Relaxed structures from a DFT study of Sb on Ge's site at the 90° Shockley partial in Ge (Fd-3m)

They can include metastable forms and reference structures, such as a clean host or a free molecule. Learned potentials proposed many of the starting structures, and made any amorphous part.

The defect in the dipole's cell (Ge575Sb, charge +1), relaxed in r2SCAN:
576
Lattice="19.6782 -19.7375 0.0104 21.9969 19.7375 -0.0297 0 0 16.0607" pbc="T T T"
Ge 20.508 -16.853 0.017
Ge 22.789 -16.017 0.015
Ge 22.696 -13.56 0.01
Ge 15.743 -13.547 0.013
Ge 18.062 -12.728 0.015
Ge 24.974 -12.696 0.007
Ge 11.009 -10.293 0.019
Ge 18.024 -10.262 0.011
Ge 24.944 -10.255 0.003
Ge 20.347 -9.447 0.008
Ge 20.374 -6.985 0.008
Ge 27.257 -7.004 -0.006
Ge 15.732 -6.158 0.003
Ge 22.699 -6.164 0.003
Ge 29.564 -6.212 0.015
Ge 8.613 -6.144 0.011
Ge 29.579 -3.771 0.022
Ge 8.529 -3.667 -0.001
Ge 15.833 -3.689 0.003
Ge 22.801 -3.702 0.004
Ge 3.831 -2.878 0.022
Ge 18.206 -2.879 0.002
Ge 25.133 -2.879 -0.007
Ge 18.52 -0.426 0.009
Ge 1.135 0.418 0.032
Ge 20.854 0.418 -0.011
Ge 7.674 2.917 -0.004
Ge 21.151 2.869 0.001
Ge 35.534 2.868 -0.006
Ge 14.358 3.019 0.017
Ge 30.616 3.588 0.035
Ge 23.498 3.701 0
Ge 37.845 3.727 -0.006
Ge 16.66 3.764 0.003
Ge 30.65 6.092 0.013
Ge 16.721 6.199 0.006
Ge 23.609 6.163 -0.001
Ge 32.999 6.938 -0.009
Ge 19.026 7.004 -0.001
Ge 25.95 6.974 0.001
Ge 25.983 9.443 -0.002
Ge 12.157 9.453 -0.015
Ge 19.048 9.452 0.002
Ge 14.457 10.248 0.021
Ge 21.351 10.278 -0.006
Ge 28.315 10.26 0.01
Ge 21.318 12.735 -0.009
Ge 28.291 12.738 -0.003
Ge 16.722 13.489 -0.018
Ge 23.622 13.562 -0.01
Ge 23.526 16.023 -0.012
Ge 18.904 16.827 -0.013
Ge 31.895 -3.035 0.132
Ge 3.499 -0.414 0.083
Ge 7.951 0.449 0.073
Ge 14.43 12.681 0.052
Ge 13.925 0.641 0.275
Ge 32.276 -0.654 0.576
Ge 11.605 0.649 1.305
Sb 34.736 -0.583 1.77
Ge 11.043 3.001 1.842
Ge 12.198 -6.081 1.944
Ge 12.234 -3.576 1.876
Ge 24.337 0.406 1.937
Ge 8.716 7.063 1.938
Ge 17.053 -16.84 2.025
Ge 19.349 -16.008 2.026
Ge 19.239 -13.551 2.02
Ge 26.124 -13.529 2
Ge 14.51 -12.789 2.021
Ge 21.542 -12.729 2.016
Ge 14.503 -10.292 2.012
Ge 21.504 -10.272 2.013
Ge 28.373 -10.254 1.982
Ge 16.843 -9.46 2.021
Ge 30.687 -9.506 2.002
Ge 9.839 -9.435 2.027
Ge 23.807 -9.44 2.013
Ge 30.672 -7.089 2.008
Ge 16.875 -6.98 2.023
Ge 23.83 -6.989 2.011
Ge 9.845 -6.925 2.014
Ge 19.22 -6.169 2.018
Ge 26.14 -6.173 2.003
Ge 5.035 -3.689 2.036
Ge 19.325 -3.702 2.021
Ge 26.227 -3.72 2.005
Ge 35.224 -3.146 2.016
Ge 21.674 -2.875 2.009
Ge 28.539 -2.916 2.042
Ge 7.356 -2.827 2.045
Ge 14.678 -2.816 1.988
Ge 28.77 -0.452 1.962
Ge 21.964 -0.421 1.99
Ge 17.491 0.423 2.039
Ge 39.381 0.435 1.987
Ge 4.266 2.886 2.016
Ge 17.718 2.88 2.015
Ge 24.655 2.859 1.994
Ge 34.175 3.53 2.004
Ge 27.05 3.645 1.989
Ge 20.04 3.704 2.011
Ge 6.51 3.768 1.981
Ge 13.272 3.896 1.998
Ge 27.127 6.127 1.996
Ge 34.165 6.059 1.996
Ge 20.146 6.161 2.007
Ge 13.299 6.301 2.01
Ge 29.489 6.922 2.037
Ge 15.608 7.032 2.014
Ge 22.465 6.993 2.005
Ge 29.508 9.427 2.015
Ge 15.611 9.459 2.025
Ge 22.5 9.455 2.005
Ge 17.904 10.275 2.009
Ge 24.821 10.279 2.003
Ge 17.869 12.719 2.008
Ge 24.797 12.745 2.002
Ge 20.157 13.548 2.001
Ge 27.116 13.58 2.004
Ge 20.061 15.998 1.993
Ge 22.336 16.846 1.994
Ge 22.026 19.31 2.003
Ge 32.96 -6.301 2.097
Ge 15.177 -0.385 2.085
Ge 4.672 0.435 2.09
Ge 31.707 2.766 2.111
Ge 32.922 -3.877 2.16
Ge 7.086 -0.356 2.198
Ge 31.055 0.37 2.42
Ge 11.741 -0.357 3.608
Ge 11.131 -2.765 3.911
Ge 27.647 0.383 3.947
Ge 9.888 3.853 3.862
Ge 9.873 6.275 3.922
Ge 20.518 -16.848 4.035
Ge 22.796 -16.008 4.034
Ge 15.737 -13.564 4.025
Ge 22.693 -13.558 4.025
Ge 18.058 -12.741 4.026
Ge 24.98 -12.728 4.018
Ge 11.008 -10.3 4.029
Ge 18.025 -10.276 4.023
Ge 24.938 -10.285 4.016
Ge 20.347 -9.457 4.021
Ge 27.231 -9.469 3.998
Ge 13.336 -9.426 4.011
Ge 20.376 -6.996 4.019
Ge 27.23 -7.042 4.009
Ge 13.351 -6.921 3.987
Ge 29.54 -6.313 4.012
Ge 22.695 -6.167 4.017
Ge 8.683 -6.055 4.032
Ge 15.714 -6.129 4.028
Ge 29.562 -3.908 4.024
Ge 22.797 -3.71 4.013
Ge 15.788 -3.647 4.035
Ge 8.671 -3.534 4.025
Ge 3.802 -2.888 4.033
Ge 18.182 -2.863 4.03
Ge 25.118 -2.886 4.009
Ge 3.479 -0.424 4.039
Ge 25.337 -0.429 3.988
Ge 38.249 -0.446 3.958
Ge 1.153 0.428 4.015
Ge 20.871 0.416 4.033
Ge 35.885 0.428 3.996
Ge 28.158 2.813 4.037
Ge 14.293 2.907 3.982
Ge 21.164 2.87 4.014
Ge 35.502 2.88 4.001
Ge 7.622 3.016 4.015
Ge 16.606 3.71 4.018
Ge 23.512 3.698 4.002
Ge 37.833 3.708 3.998
Ge 16.698 6.163 4.02
Ge 23.621 6.165 4.006
Ge 32.998 6.926 4.014
Ge 19.008 6.981 4.013
Ge 25.966 6.98 4.001
Ge 12.16 7.069 4.015
Ge 19.038 9.432 4.012
Ge 12.152 9.487 4.022
Ge 26.002 9.459 4.004
Ge 14.465 10.241 4.04
Ge 21.34 10.267 4.013
Ge 28.34 10.295 4.013
Ge 21.309 12.724 4.011
Ge 28.339 12.792 4.006
Ge 16.723 13.507 4.031
Ge 23.61 13.551 4.007
Ge 23.506 16.009 4.002
Ge 18.917 16.835 4.005
Ge 36.351 -3.787 4.076
Ge 18.499 -0.41 4.086
Ge 14.035 0.445 4.064
Ge 30.644 6.083 4.08
Ge 14.447 12.664 4.075
Ge 31.79 -3.009 4.186
Ge 30.604 3.576 4.15
Ge 8.05 0.628 4.302
Ge 31.232 -0.656 4.715
Ge 10.36 0.639 5.343
Ge 28.911 -0.648 5.748
Ge 10.922 2.981 5.871
Ge 17.029 -16.854 6.043
Ge 19.331 -16.022 6.042
Ge 19.229 -13.562 6.038
Ge 26.124 -13.511 6.04
Ge 14.556 -12.734 6.033
Ge 21.533 -12.74 6.035
Ge 14.528 -10.257 6.017
Ge 21.493 -10.283 6.032
Ge 28.384 -10.261 6.001
Ge 23.797 -9.458 6.023
Ge 30.683 -9.465 6.037
Ge 9.837 -9.443 6.038
Ge 16.862 -9.444 6.028
Ge 16.891 -6.975 6.024
Ge 23.814 -7.011 6.025
Ge 30.676 -7.045 6.045
Ge 9.844 -6.937 6.035
Ge 19.232 -6.166 6.026
Ge 26.12 -6.207 6.017
Ge 12.192 -6.09 6.011
Ge 26.177 -3.771 6.02
Ge 5.017 -3.711 6.03
Ge 19.34 -3.705 6.024
Ge 12.221 -3.587 5.986
Ge 28.48 -3.026 6.006
Ge 21.686 -2.874 6.022
Ge 35.167 -2.929 6.043
Ge 7.318 -2.823 6.021
Ge 34.887 -0.463 6.005
Ge 21.978 -0.422 6.035
Ge 24.31 0.423 6.016
Ge 39.38 0.421 5.973
Ge 4.272 2.9 6.031
Ge 17.704 2.872 6.028
Ge 24.631 2.875 6.022
Ge 13.232 3.74 5.998
Ge 20.036 3.697 6.019
Ge 27.004 3.687 6.021
Ge 34.311 3.68 6.046
Ge 6.522 3.792 6.044
Ge 13.267 6.185 6.006
Ge 20.143 6.158 6.02
Ge 27.109 6.157 6.021
Ge 34.231 6.155 6.021
Ge 8.733 7.045 5.957
Ge 15.573 6.987 6.028
Ge 22.467 6.982 6.016
Ge 15.594 9.427 6.045
Ge 22.5 9.444 6.017
Ge 29.498 9.452 6.029
Ge 17.896 10.239 6.022
Ge 24.821 10.264 6.014
Ge 17.874 12.681 6.024
Ge 24.791 12.731 6.012
Ge 20.152 13.549 6.018
Ge 27.108 13.56 6.012
Ge 20.067 16.007 6.021
Ge 22.346 16.85 6.013
Ge 22.059 19.318 5.993
Ge 32.975 -6.273 6.088
Ge 32.949 -3.852 6.142
Ge 14.633 -2.814 6.068
Ge 6.804 -0.385 6.131
Ge 4.502 0.433 6.071
Ge 17.32 0.429 6.096
Ge 31.99 2.807 6.138
Ge 29.463 6.964 6.053
Ge 14.893 -0.347 6.203
Ge 32.605 0.393 6.43
Ge 10.229 -0.39 7.621
Ge 27.938 0.345 7.847
Ge 10.851 -2.802 7.917
Ge 9.89 3.84 7.912
Ge 22.791 -16.016 8.047
Ge 15.739 -13.558 8.046
Ge 22.698 -13.558 8.042
Ge 18.057 -12.732 8.047
Ge 24.976 -12.693 8.038
Ge 11.008 -10.29 8.049
Ge 18.023 -10.266 8.042
Ge 24.947 -10.251 8.034
Ge 13.345 -9.451 8.027
Ge 20.345 -9.448 8.039
Ge 27.249 -9.435 8.009
Ge 13.377 -6.963 8.002
Ge 20.374 -6.986 8.039
Ge 27.266 -6.996 8.025
Ge 15.732 -6.158 8.034
Ge 22.698 -6.164 8.034
Ge 29.573 -6.196 8.046
Ge 8.612 -6.143 8.04
Ge 36.328 -3.802 8.02
Ge 8.529 -3.667 8.029
Ge 15.833 -3.688 8.034
Ge 22.801 -3.702 8.034
Ge 18.205 -2.879 8.033
Ge 25.133 -2.878 8.024
Ge 18.519 -0.426 8.04
Ge 25.513 -0.434 7.956
Ge 38.347 -0.438 7.998
Ge 20.852 0.418 8.021
Ge 36.046 0.387 7.958
Ge 28.205 2.812 7.985
Ge 35.531 2.826 8.045
Ge 7.674 2.917 8.026
Ge 21.15 2.87 8.032
Ge 14.358 3.018 8.047
Ge 23.497 3.702 8.03
Ge 37.832 3.714 8.033
Ge 16.66 3.763 8.033
Ge 30.649 6.092 8.044
Ge 16.721 6.199 8.036
Ge 23.609 6.163 8.029
Ge 9.865 6.262 7.966
Ge 32.996 6.943 8.024
Ge 12.164 7.034 8.008
Ge 19.027 7.003 8.03
Ge 25.95 6.974 8.031
Ge 25.982 9.443 8.028
Ge 12.158 9.454 8.016
Ge 19.049 9.45 8.034
Ge 21.352 10.278 8.025
Ge 28.315 10.26 8.04
Ge 21.318 12.735 8.025
Ge 28.291 12.738 8.026
Ge 16.72 13.501 8.018
Ge 23.622 13.562 8.022
Ge 23.527 16.022 8.022
Ge 18.898 16.833 8.02
Ge 20.511 -16.853 8.051
Ge 29.605 -3.751 8.054
Ge 3.832 -2.878 8.054
Ge 3.502 -0.414 8.117
Ge 1.139 0.418 8.073
Ge 7.951 0.449 8.103
Ge 30.617 3.589 8.068
Ge 14.458 10.25 8.052
Ge 14.433 12.682 8.086
Ge 31.915 -2.988 8.18
Ge 13.925 0.641 8.305
Ge 32.476 -0.646 8.707
Ge 11.605 0.648 9.335
Ge 34.782 -0.634 9.764
Ge 12.233 -3.576 9.906
Ge 11.043 3 9.872
Ge 26.126 -13.527 10.03
Ge 21.54 -12.73 10.047
Ge 14.503 -10.294 10.043
Ge 21.504 -10.273 10.043
Ge 28.376 -10.251 10.012
Ge 30.689 -9.499 10.031
Ge 23.807 -9.439 10.043
Ge 30.68 -7.082 10.037
Ge 23.832 -6.988 10.041
Ge 9.844 -6.923 10.044
Ge 19.22 -6.169 10.048
Ge 26.142 -6.171 10.033
Ge 12.198 -6.081 9.975
Ge 26.231 -3.718 10.034
Ge 35.218 -3.022 10.042
Ge 21.674 -2.875 10.039
Ge 14.678 -2.816 10.018
Ge 28.795 -0.451 9.984
Ge 21.964 -0.421 10.02
Ge 24.337 0.406 9.967
Ge 39.372 0.422 10.026
Ge 4.268 2.886 10.047
Ge 17.718 2.88 10.046
Ge 24.655 2.859 10.024
Ge 34.17 3.537 10.034
Ge 27.049 3.646 10.018
Ge 20.04 3.704 10.041
Ge 6.512 3.769 10.012
Ge 13.272 3.896 10.028
Ge 27.127 6.128 10.027
Ge 34.161 6.059 10.025
Ge 20.146 6.16 10.038
Ge 13.299 6.301 10.04
Ge 15.609 7.031 10.044
Ge 22.465 6.993 10.036
Ge 8.717 7.065 9.968
Ge 29.507 9.429 10.045
Ge 22.5 9.454 10.036
Ge 17.904 10.276 10.04
Ge 24.821 10.278 10.034
Ge 17.867 12.72 10.039
Ge 24.797 12.745 10.032
Ge 20.154 13.552 10.033
Ge 27.117 13.579 10.034
Ge 20.055 16.003 10.026
Ge 22.333 16.846 10.026
Ge 22.02 19.308 10.038
Ge 17.052 -16.852 10.057
Ge 19.345 -16.011 10.058
Ge 19.238 -13.554 10.051
Ge 14.506 -12.79 10.051
Ge 16.842 -9.461 10.051
Ge 9.837 -9.432 10.057
Ge 16.875 -6.981 10.053
Ge 32.967 -6.288 10.129
Ge 5.036 -3.69 10.067
Ge 19.325 -3.702 10.051
Ge 28.543 -2.914 10.069
Ge 7.357 -2.827 10.075
Ge 15.177 -0.385 10.116
Ge 4.675 0.435 10.123
Ge 17.49 0.424 10.069
Ge 31.709 2.766 10.141
Ge 29.488 6.924 10.067
Ge 15.612 9.457 10.054
Ge 32.955 -3.866 10.184
Ge 7.088 -0.356 10.229
Ge 31.087 0.36 10.426
Ge 11.741 -0.357 11.639
Ge 11.131 -2.765 11.942
Ge 35.757 0.356 11.852
Ge 9.888 3.852 11.893
Ge 24.98 -12.729 12.048
Ge 24.938 -10.285 12.045
Ge 27.231 -9.469 12.027
Ge 13.335 -9.425 12.04
Ge 20.375 -6.998 12.049
Ge 27.23 -7.042 12.038
Ge 13.351 -6.92 12.017
Ge 29.54 -6.313 12.04
Ge 22.695 -6.167 12.046
Ge 22.797 -3.71 12.042
Ge 25.118 -2.886 12.036
Ge 25.344 -0.429 12.014
Ge 38.174 -0.44 11.971
Ge 1.155 0.426 12.043
Ge 27.658 0.381 11.967
Ge 35.489 2.829 12.01
Ge 14.293 2.907 12.012
Ge 21.164 2.87 12.045
Ge 7.623 3.016 12.046
Ge 16.606 3.71 12.049
Ge 23.513 3.698 12.033
Ge 37.813 3.689 12.021
Ge 23.621 6.165 12.037
Ge 9.873 6.275 11.951
Ge 32.996 6.932 12.04
Ge 19.008 6.98 12.043
Ge 25.966 6.98 12.032
Ge 12.16 7.068 12.045
Ge 19.038 9.431 12.041
Ge 26.002 9.459 12.035
Ge 21.34 10.267 12.043
Ge 28.34 10.295 12.044
Ge 21.308 12.724 12.04
Ge 28.339 12.791 12.037
Ge 23.61 13.551 12.037
Ge 23.506 16.008 12.031
Ge 18.902 16.846 12.031
Ge 20.518 -16.849 12.063
Ge 22.796 -16.008 12.064
Ge 15.73 -13.579 12.052
Ge 22.693 -13.558 12.055
Ge 18.05 -12.748 12.055
Ge 11.006 -10.297 12.058
Ge 18.022 -10.281 12.053
Ge 20.344 -9.459 12.05
Ge 8.683 -6.055 12.063
Ge 15.714 -6.129 12.058
Ge 29.565 -3.908 12.05
Ge 36.337 -3.777 12.072
Ge 15.788 -3.647 12.065
Ge 8.671 -3.534 12.056
Ge 3.802 -2.888 12.063
Ge 18.182 -2.863 12.06
Ge 3.48 -0.424 12.069
Ge 18.499 -0.41 12.117
Ge 14.035 0.445 12.095
Ge 20.871 0.416 12.063
Ge 28.158 2.813 12.065
Ge 30.643 6.086 12.109
Ge 16.698 6.163 12.05
Ge 12.152 9.486 12.05
Ge 14.465 10.237 12.069
Ge 14.448 12.658 12.101
Ge 16.717 13.517 12.056
Ge 31.793 -3.01 12.198
Ge 30.6 3.582 12.17
Ge 8.051 0.628 12.333
Ge 31.223 -0.659 12.717
Ge 10.36 0.639 13.374
Ge 28.913 -0.65 13.774
Ge 10.922 2.981 13.901
Ge 14.528 -10.257 14.045
Ge 28.382 -10.263 14.03
Ge 26.118 -6.208 14.046
Ge 12.192 -6.09 14.042
Ge 26.174 -3.772 14.048
Ge 12.221 -3.587 14.017
Ge 28.478 -3.028 14.029
Ge 34.875 -0.465 13.963
Ge 24.314 0.423 14.042
Ge 39.361 0.414 13.969
Ge 13.233 3.74 14.029
Ge 20.036 3.697 14.05
Ge 27.004 3.687 14.05
Ge 34.31 3.683 14.044
Ge 13.267 6.185 14.036
Ge 34.23 6.157 14.042
Ge 8.732 7.043 13.986
Ge 22.467 6.982 14.046
Ge 22.5 9.444 14.047
Ge 24.821 10.264 14.045
Ge 17.873 12.681 14.043
Ge 24.791 12.731 14.041
Ge 20.15 13.551 14.045
Ge 27.108 13.56 14.043
Ge 20.063 16.01 14.037
Ge 22.343 16.85 14.04
Ge 22.047 19.317 14.013
Ge 17.025 -16.859 14.062
Ge 19.328 -16.025 14.068
Ge 19.227 -13.564 14.066
Ge 26.123 -13.512 14.07
Ge 14.556 -12.735 14.058
Ge 21.531 -12.741 14.064
Ge 21.492 -10.284 14.061
Ge 23.795 -9.459 14.052
Ge 30.682 -9.468 14.066
Ge 9.837 -9.443 14.069
Ge 16.862 -9.444 14.057
Ge 16.891 -6.975 14.054
Ge 23.813 -7.012 14.055
Ge 30.673 -7.048 14.072
Ge 9.844 -6.937 14.066
Ge 32.974 -6.281 14.112
Ge 19.233 -6.166 14.055
Ge 5.017 -3.712 14.06
Ge 19.34 -3.705 14.054
Ge 21.687 -2.875 14.052
Ge 35.162 -2.931 14.055
Ge 7.318 -2.823 14.052
Ge 14.633 -2.814 14.099
Ge 21.981 -0.422 14.064
Ge 4.503 0.432 14.1
Ge 17.32 0.429 14.126
Ge 4.273 2.899 14.06
Ge 17.704 2.872 14.059
Ge 24.632 2.875 14.052
Ge 6.522 3.792 14.074
Ge 20.143 6.158 14.051
Ge 27.109 6.157 14.052
Ge 15.574 6.986 14.059
Ge 29.463 6.965 14.083
Ge 15.594 9.425 14.074
Ge 29.498 9.453 14.061
Ge 17.896 10.24 14.05
Ge 32.947 -3.86 14.152
Ge 6.805 -0.385 14.161
Ge 14.893 -0.347 14.234
Ge 31.985 2.821 14.159
Ge 32.6 0.406 14.407
Ge 10.229 -0.39 15.652
Ge 10.852 -2.802 15.948
Ge 27.937 0.344 15.875
Ge 36.094 0.448 15.851
Ge 9.89 3.84 15.942
Ge 27.245 -9.442 16.038
Ge 13.378 -6.963 16.032
Ge 36.337 -3.812 16.02
Ge 25.512 -0.435 15.985
Ge 38.369 -0.442 16.018
Ge 28.204 2.811 16.015
Ge 9.865 6.261 15.996
Ge 12.164 7.033 16.039
Ge 13.346 -9.452 16.056
